Relaxed structures: P21/c Mg3P2O8(011) on C2/m In2Ge2O7(110)

2 cells of Mg3P2O8(011) on 4 of In2Ge2O7(110), with [100] along [001]; the film is strained by +0.8% and −4.3% in the plane and +1.9% along its normal. The learned potential PET-MAD placed the film on the substrate, for up to three pairs of terminations. DFT then relaxed up to 6 Å on each side of the interface, with the rest of the substrate held and the rest of the film rigid, and the same atoms of each slab alone.

The interface (32 Ge, 32 In, 48 Mg, 240 O and 32 P atoms), relaxed in r2SCAN+rVV10:
384
Lattice="4.9385 0 0 2.0825 21.9399 0 0 0 60.48" pbc="T T F"
O 4.765 2.613 7.772
O 4.051 8.098 7.772
O 3.337 13.583 7.772
O 2.623 19.068 7.772
O 2.97 0.142 8.032
O 2.256 5.627 8.032
O 1.542 11.112 8.032
O 5.766 16.597 8.032
In 1.258 3.894 8.553
In 5.482 9.379 8.553
In 4.768 14.864 8.553
In 4.054 20.349 8.553
Ge 3.795 1.515 8.753
Ge 3.08 7 8.753
Ge 2.366 12.485 8.753
Ge 6.591 17.97 8.753
O 2.626 2.593 9.578
O 1.912 8.078 9.578
O 6.136 13.563 9.578
O 5.422 19.048 9.578
O 4.907 0.961 9.988
O 4.193 6.446 9.988
O 3.479 11.931 9.988
O 2.765 17.416 9.988
O 0.613 4.074 10.525
O 4.838 9.559 10.525
O 4.124 15.044 10.525
O 3.41 20.529 10.525
Ge 4.629 5.358 11.276
Ge 3.915 10.843 11.276
Ge 3.201 16.328 11.276
Ge 2.487 21.813 11.276
In 2.067 2.867 11.648
In 1.353 8.352 11.648
In 5.577 13.837 11.648
In 4.863 19.322 11.648
O 3.224 4.682 12.076
O 2.51 10.167 12.076
O 1.796 15.652 12.076
O 6.02 21.137 12.076
O 1.342 0.969 12.276
O 0.627 6.454 12.276
O 4.852 11.939 12.276
O 4.138 17.424 12.276
O 0.866 3.906 13.145
O 5.091 9.391 13.145
O 4.377 14.876 13.145
O 3.663 20.361 13.145
O 3.503 2.071 13.16
O 2.789 7.556 13.16
O 2.075 13.041 13.16
O 6.3 18.526 13.16
In 2.796 0.142 13.686
In 2.082 5.627 13.686
In 1.368 11.112 13.686
In 5.593 16.597 13.686
Ge 4.475 3.225 14.062
Ge 3.761 8.71 14.062
Ge 3.047 14.195 14.062
Ge 2.333 19.68 14.062
O 3.503 4.422 14.905
O 2.789 9.907 14.905
O 2.075 15.392 14.905
O 6.3 20.877 14.905
O 0.327 2.309 15.295
O 4.552 7.794 15.295
O 3.838 13.279 15.295
O 3.124 18.764 15.295
O 2.09 0.197 15.686
O 1.376 5.682 15.686
O 5.6 11.167 15.686
O 4.886 16.651 15.686
Ge 1.118 1.394 16.529
Ge 5.343 6.879 16.529
Ge 4.629 12.364 16.529
Ge 3.915 17.849 16.529
In 2.796 4.477 16.904
In 2.082 9.962 16.904
In 6.307 15.447 16.904
In 5.593 20.932 16.904
O 4.726 0.713 17.446
O 2.09 2.547 17.431
O 4.013 6.198 17.446
O 1.376 8.032 17.431
O 3.298 11.683 17.446
O 5.6 13.517 17.431
O 2.584 17.168 17.446
O 4.886 19.002 17.431
O 2.294 0.009 18.395
O 4.217 3.659 18.41
O 1.58 5.494 18.395
O 3.503 9.144 18.41
O 5.805 10.979 18.395
O 2.789 14.629 18.41
O 5.091 16.464 18.395
O 2.075 20.114 18.41
In 3.511 1.73 18.936
In 2.796 7.214 18.936
In 2.082 12.7 18.936
In 6.307 18.184 18.936
Ge 5.189 4.813 19.312
Ge 4.475 10.298 19.312
Ge 3.761 15.783 19.312
Ge 3.047 21.268 19.312
O 4.931 0.525 20.155
O 4.217 6.01 20.155
O 3.503 11.495 20.155
O 2.789 16.98 20.155
O 1.041 3.897 20.545
O 5.266 9.382 20.545
O 4.552 14.867 20.545
O 3.838 20.352 20.545
O 2.804 1.784 20.936
O 2.09 7.269 20.936
O 1.376 12.754 20.936
O 5.6 18.239 20.936
Ge 1.832 2.982 21.779
Ge 1.118 8.467 21.779
Ge 5.343 13.952 21.779
Ge 4.629 19.437 21.779
In 4.224 0.58 22.155
In 3.51 6.065 22.155
In 2.796 11.55 22.155
In 2.082 17.035 22.155
O 0.502 2.301 22.696
O 2.804 4.135 22.681
O 4.726 7.786 22.696
O 2.09 9.62 22.681
O 4.013 13.271 22.696
O 6.314 15.105 22.681
O 3.298 18.756 22.696
O 5.6 20.59 22.681
O 3.554 16.2 23.501
O 2.802 21.715 23.493
O 5.098 5.272 23.608
O 4.209 10.758 23.68
O 5.865 18 23.739
O 3.041 1.512 23.83
O 2.446 6.968 23.81
O 1.632 12.483 23.788
In 4.297 3.346 24.085
In 3.555 8.804 24.195
In 2.818 14.305 24.156
In 2.081 19.841 24.198
Ge 4.418 17.365 24.484
Ge 1.615 0.809 24.608
Ge 1.071 6.315 24.698
Ge 5.176 11.853 24.667
O 5.118 7.702 25.32
O 3.452 18.587 25.277
O 0.661 2.02 25.444
O 4.281 13.194 25.378
O 4.031 21.398 25.67
O 5.686 10.728 25.928
O 4.759 16.349 25.859
O 3.994 4.013 25.958
O 2.075 14.627 26.129
O 1.588 5.488 26.173
O 6.298 19.926 26.248
O 2.957 8.982 26.265
Ge 5.91 15.72 26.989
Ge 5.051 20.955 27.029
Ge 3.051 5.034 27.063
Ge 1.995 10.255 27.071
In 4.39 2.267 27.218
In 2.76 18.643 27.231
In 4.629 8.119 27.292
In 3.393 13.445 27.312
O 3.158 11.424 27.478
O 3.651 0.434 27.717
O 1.852 16.95 27.843
O 3.774 6.394 27.851
O 4.837 14.784 28.02
O 4.133 19.886 28.082
O 2.991 3.714 28.197
O 1.056 9.336 28.317
O 0.541 2.708 28.94
O 2.129 13.681 29.015
O 1.06 0.419 29.882
Mg 3.844 3.585 29.949
Mg 5.348 14.507 29.905
O 2.282 11.397 30.125
P 1.081 1.902 30.183
P 2.505 12.869 30.314
O 2.473 2.358 30.613
Mg 1.328 9.84 30.598
O 3.974 13.214 30.591
O 3.985 5.262 30.84
O 5.096 16.175 30.812
Mg 2.437 21.006 30.96
O 5.036 2.344 31.271
O 1.55 13.474 31.354
O 5.179 8.357 31.688
O 4.749 10.727 31.705
O 2.772 9.039 31.805
O 6.254 19.403 31.765
O 5.707 21.75 31.795
O 3.816 20.002 31.898
P 4.148 5.234 32.341
P 4.195 9.407 32.27
P 5.228 16.174 32.318
P 5.227 20.395 32.348
Mg 3.508 1.842 32.384
Mg 4.829 12.769 32.38
Mg 1.712 7.382 32.582
Mg 2.75 18.308 32.593
O 0.675 5.526 32.724
O 1.745 16.497 32.724
O 3.619 3.881 32.941
O 4.724 14.827 32.938
O 3.247 6.267 33.049
O 4.307 17.211 32.997
O 1.972 1.215 33.517
O 3.171 12.258 33.539
Mg 2.014 4.633 33.806
O 4.218 9.454 33.823
Mg 3.091 15.567 33.791
O 5.245 20.439 33.889
O 4.518 1.294 34.232
O 5.683 12.19 34.155
O 1.52 7.737 34.535
O 2.566 18.707 34.532
P 1.003 1.676 34.613
P 2.13 12.647 34.594
O 1.09 3.198 34.796
O 2.133 14.17 34.795
Mg 4.217 11.175 34.933
Mg 3.113 0.209 34.967
Mg 4.823 8.42 35.41
Mg 5.864 19.39 35.41
O 1.946 5.463 35.597
O 2.987 16.432 35.597
P 1.999 6.984 35.797
P 3.041 17.954 35.797
O 1.522 0.973 35.898
O 2.563 11.943 35.898
O 3.408 7.383 36.203
O 4.449 18.353 36.203
O 4.832 10.099 36.45
O 5.873 21.069 36.45
Mg 1.03 4.044 36.585
Mg 2.072 15.014 36.585
O 1.003 7.4 36.877
O 2.044 18.37 36.877
O 4.371 4.859 37.449
O 5.412 15.829 37.449
O 4.779 2.478 37.491
O 5.82 13.448 37.491
O 2.404 3.199 37.645
O 3.446 14.169 37.645
Mg 1.375 1.373 38.016
Mg 4.366 6.854 38.016
P 4.895 10.173 37.981
Mg 2.416 12.343 38.016
Mg 5.408 17.825 38.016
P 5.937 21.142 37.981
P 3.831 3.539 38.051
P 4.872 14.509 38.051
O 1.383 10.512 38.388
O 2.424 21.482 38.388
O 2.904 0.261 38.541
O 3.945 11.231 38.541
O 4.353 8.852 38.58
O 5.394 19.822 38.58
O 2.792 6.315 39.158
O 3.833 17.285 39.158
Mg 2.758 9.668 39.447
Mg 3.799 20.638 39.447
O 3.893 3.614 39.583
O 4.934 14.584 39.583
O 5.325 6.318 39.824
O 6.366 17.288 39.824
O 1.227 1.776 40.136
O 2.268 12.745 40.136
P 1.79 6.729 40.234
P 2.832 17.698 40.234
O 1.833 8.251 40.431
O 2.874 19.221 40.431
Mg 3.904 5.294 40.622
Mg 4.946 16.264 40.622
Mg 4.535 2.501 41.035
Mg 5.576 13.47 41.035
O 2.699 10.513 41.222
O 3.74 21.483 41.222
P 1.711 1.065 41.422
P 2.752 12.035 41.422
O 2.275 6.024 41.523
O 3.316 16.994 41.523
O 3.119 1.463 41.828
O 4.161 12.433 41.828
O 4.544 4.18 42.075
O 5.585 15.15 42.075
Mg 1.783 9.094 42.21
Mg 2.825 20.064 42.21
O 0.715 1.481 42.502
O 1.756 12.451 42.502
O 5.532 7.529 43.116
O 5.124 9.909 43.074
O 6.573 18.499 43.116
O 6.165 20.88 43.074
O 3.157 8.249 43.27
O 4.199 19.22 43.27
Mg 4.078 0.935 43.641
P 4.607 4.253 43.606
Mg 2.128 6.424 43.641
Mg 5.12 11.905 43.641
P 5.649 15.223 43.606
Mg 3.169 17.394 43.641
P 4.584 8.589 43.676
P 5.625 19.559 43.676
O 1.095 4.593 44.013
O 2.136 15.563 44.013
O 4.065 2.932 44.206
O 3.657 5.312 44.166
O 5.106 13.902 44.206
O 4.698 16.282 44.166
O 2.504 0.396 44.783
O 3.545 11.366 44.783
Mg 2.47 3.748 45.072
Mg 3.511 14.718 45.072
O 4.646 8.665 45.208
O 5.687 19.634 45.208
O 0.099 0.399 45.449
O 1.14 11.369 45.449
O 1.98 6.826 45.761
O 3.021 17.796 45.761
P 1.502 0.809 45.859
P 2.543 11.779 45.859
O 1.544 2.332 46.056
O 2.586 13.302 46.056
Mg 4.657 10.345 46.247
Mg 5.699 21.314 46.247
Mg 5.301 7.572 46.695
Mg 6.342 18.541 46.695
O 2.413 4.592 46.855
O 3.455 15.562 46.855
O 1.981 0.073 47.129
P 2.47 6.115 47.051
O 3.023 11.043 47.129
P 3.511 17.085 47.051
O 3.879 6.519 47.452
O 4.92 17.488 47.452
O 5.274 9.292 47.758
O 6.316 20.262 47.758
Mg 1.482 3.184 47.876
Mg 2.523 14.154 47.876
O 1.468 6.543 48.126
O 2.509 17.513 48.126
O 0.275 1.566 48.741
O 4.812 3.946 48.743
O 1.316 12.536 48.741
O 5.854 14.916 48.743
O 2.842 2.287 48.962
O 3.883 13.257 48.962
Mg 1.823 0.455 49.082
Mg 2.864 11.425 49.082
Mg 4.846 5.963 49.309
P 5.297 9.334 49.3
Mg 5.887 16.933 49.309
P 6.338 20.304 49.3
P 4.29 2.62 49.391
P 5.331 13.59 49.391
O 1.773 9.718 49.741
O 2.814 20.688 49.741
O 4.807 7.982 49.846
O 5.848 18.952 49.846
O 4.275 10.321 49.89
O 5.316 21.291 49.89
O 3.214 5.53 50.359
O 4.255 16.5 50.359
Mg 3.127 8.659 50.658
Mg 4.168 19.629 50.658
O 4.398 2.665 50.902
O 5.439 13.635 50.902
O 0.833 5.496 51.134
O 1.874 16.466 51.134
P 2.269 5.907 51.54
P 3.31 16.877 51.54
Mg 4.319 4.38 51.749
Mg 5.361 15.35 51.749
O 2.319 7.414 51.793
O 3.36 18.384 51.793
O 2.773 5.061 52.712
O 3.814 16.031 52.712

The strained slab of P21/c Mg3P2O8(011) alone (48 Mg, 128 O and 32 P atoms), relaxed in r2SCAN+rVV10:
208
Lattice="4.9385 0 0 2.0825 21.9399 0 0 0 38.4" pbc="T T F"
O 0.735 2.736 7.312
O 1.777 13.706 7.312
O 1.183 0.388 8.228
O 2.224 11.358 8.228
Mg 4.12 3.418 8.267
Mg 5.161 14.388 8.267
P 1.237 1.893 8.487
P 2.278 12.862 8.487
O 2.673 2.3 8.892
O 3.714 13.27 8.892
O 4.032 5.134 9.124
O 5.073 16.104 9.124
Mg 1.42 10.111 9.365
Mg 2.461 21.081 9.365
O 0.295 2.271 9.668
O 1.337 13.241 9.668
O 5.206 8.442 10.136
O 6.248 19.412 10.136
O 4.674 10.785 10.178
O 5.715 21.755 10.178
O 2.772 9.05 10.284
O 3.814 20.02 10.284
P 4.149 5.176 10.633
P 5.191 16.146 10.633
Mg 3.598 1.834 10.717
P 4.188 9.433 10.727
Mg 4.639 12.804 10.717
P 5.23 20.403 10.727
Mg 1.685 7.346 10.943
Mg 2.727 18.316 10.943
O 0.661 5.509 11.054
O 1.703 16.479 11.054
O 3.63 3.849 11.281
O 3.228 6.228 11.289
O 4.671 14.819 11.281
O 4.27 17.198 11.289
O 2.039 1.244 11.9
O 3.08 12.214 11.9
Mg 2.015 4.616 12.147
Mg 3.057 15.586 12.147
O 4.212 9.474 12.269
O 5.253 20.444 12.269
O 4.567 1.274 12.573
O 5.608 12.244 12.573
O 1.526 7.725 12.897
O 2.567 18.695 12.897
P 1.039 1.679 12.974
P 2.08 12.649 12.974
O 1.097 3.203 13.168
O 2.138 14.173 13.168
Mg 3.145 0.227 13.336
Mg 4.186 11.197 13.336
Mg 4.829 8.421 13.781
Mg 5.87 19.391 13.781
O 1.951 5.464 13.968
O 2.992 16.434 13.968
P 2.005 6.985 14.168
P 3.046 17.955 14.168
O 1.527 0.975 14.269
O 2.568 11.944 14.269
O 3.413 7.384 14.574
O 4.454 18.354 14.574
O 4.838 10.101 14.821
O 5.879 21.07 14.821
Mg 1.036 4.045 14.956
Mg 2.077 15.015 14.956
O 1.008 7.401 15.248
O 2.05 18.371 15.248
O 4.377 4.86 15.82
O 5.418 15.83 15.82
O 4.784 2.48 15.863
O 5.825 13.45 15.863
O 2.41 3.2 16.017
O 3.451 14.17 16.017
Mg 1.38 1.374 16.387
P 3.836 3.54 16.423
Mg 4.372 6.856 16.387
P 4.901 10.174 16.352
Mg 2.421 12.344 16.387
P 4.877 14.51 16.423
Mg 5.413 17.826 16.387
P 5.942 21.144 16.352
O 1.388 10.513 16.759
O 2.429 21.483 16.759
O 2.909 0.263 16.912
O 3.951 11.232 16.912
O 4.358 8.853 16.952
O 5.4 19.823 16.952
O 2.797 6.317 17.529
O 3.838 17.287 17.529
Mg 2.763 9.669 17.818
Mg 3.804 20.639 17.818
O 3.898 3.615 17.954
O 4.94 14.585 17.954
O 5.33 6.32 18.195
O 6.372 17.29 18.195
O 1.232 1.777 18.508
O 2.273 12.747 18.508
P 1.796 6.73 18.605
P 2.837 17.7 18.605
O 1.838 8.253 18.803
O 2.879 19.223 18.803
Mg 3.91 5.295 18.994
Mg 4.951 16.265 18.994
Mg 4.54 2.502 19.406
Mg 5.582 13.472 19.406
O 2.704 10.514 19.593
O 3.745 21.484 19.593
P 1.716 1.066 19.793
P 2.758 12.036 19.793
O 2.28 6.025 19.894
O 3.321 16.995 19.894
O 3.124 1.465 20.199
O 4.166 12.435 20.199
O 4.549 4.181 20.446
O 5.59 15.151 20.446
Mg 1.789 9.096 20.582
Mg 2.83 20.066 20.582
O 0.72 1.482 20.873
O 1.761 12.452 20.873
O 5.13 9.911 21.445
O 6.171 20.881 21.445
O 5.537 7.53 21.488
O 6.578 18.5 21.488
O 3.163 8.251 21.642
O 4.204 19.221 21.642
Mg 4.083 0.936 22.012
P 4.612 4.254 21.978
Mg 2.133 6.425 22.012
P 4.589 8.591 22.048
Mg 5.125 11.906 22.012
P 5.654 15.224 21.978
Mg 3.174 17.395 22.012
P 5.63 19.561 22.048
O 1.1 4.594 22.384
O 2.141 15.564 22.384
O 3.662 5.313 22.537
O 4.704 16.283 22.537
O 4.07 2.934 22.577
O 5.111 13.903 22.577
O 2.509 0.397 23.154
O 3.55 11.367 23.154
Mg 2.475 3.75 23.443
Mg 3.516 14.72 23.443
O 4.651 8.666 23.579
O 5.693 19.636 23.579
O 0.104 0.4 23.82
O 1.145 11.37 23.82
O 1.985 6.827 24.133
O 3.026 17.797 24.133
P 1.507 0.81 24.23
P 2.549 11.78 24.23
O 1.55 2.333 24.428
O 2.591 13.303 24.428
Mg 4.663 10.346 24.619
Mg 5.704 21.316 24.619
Mg 5.306 7.573 25.066
Mg 6.347 18.543 25.066
O 2.418 4.593 25.227
O 3.46 15.563 25.227
P 2.475 6.116 25.422
P 3.516 17.086 25.422
O 1.987 0.074 25.5
O 3.028 11.044 25.5
O 3.884 6.52 25.823
O 4.926 17.49 25.823
O 5.28 9.293 26.129
O 6.321 20.263 26.129
Mg 1.487 3.185 26.247
Mg 2.528 14.155 26.247
O 1.473 6.544 26.497
O 2.514 17.514 26.497
O 0.28 1.567 27.112
O 4.817 3.947 27.114
O 1.321 12.537 27.112
O 5.859 14.917 27.114
O 2.847 2.288 27.333
O 3.888 13.258 27.333
Mg 1.828 0.456 27.453
Mg 2.869 11.426 27.453
Mg 4.851 5.964 27.68
P 5.302 9.335 27.671
Mg 5.892 16.934 27.68
P 6.343 20.305 27.671
P 4.295 2.621 27.763
P 5.336 13.591 27.763
O 1.778 9.72 28.112
O 2.819 20.689 28.112
O 4.812 7.983 28.217
O 5.853 18.953 28.217
O 4.28 10.322 28.262
O 5.321 21.292 28.262
O 3.219 5.531 28.73
O 4.26 16.501 28.73
Mg 3.132 8.661 29.029
Mg 4.173 19.63 29.029
O 4.403 2.666 29.274
O 5.444 13.636 29.274
O 0.838 5.497 29.506
O 1.879 16.467 29.506
P 2.274 5.909 29.911
P 3.316 16.878 29.911
Mg 4.325 4.381 30.12
Mg 5.366 15.351 30.12
O 2.324 7.415 30.164
O 3.365 18.385 30.164
O 2.778 5.062 31.084
O 3.819 16.032 31.084
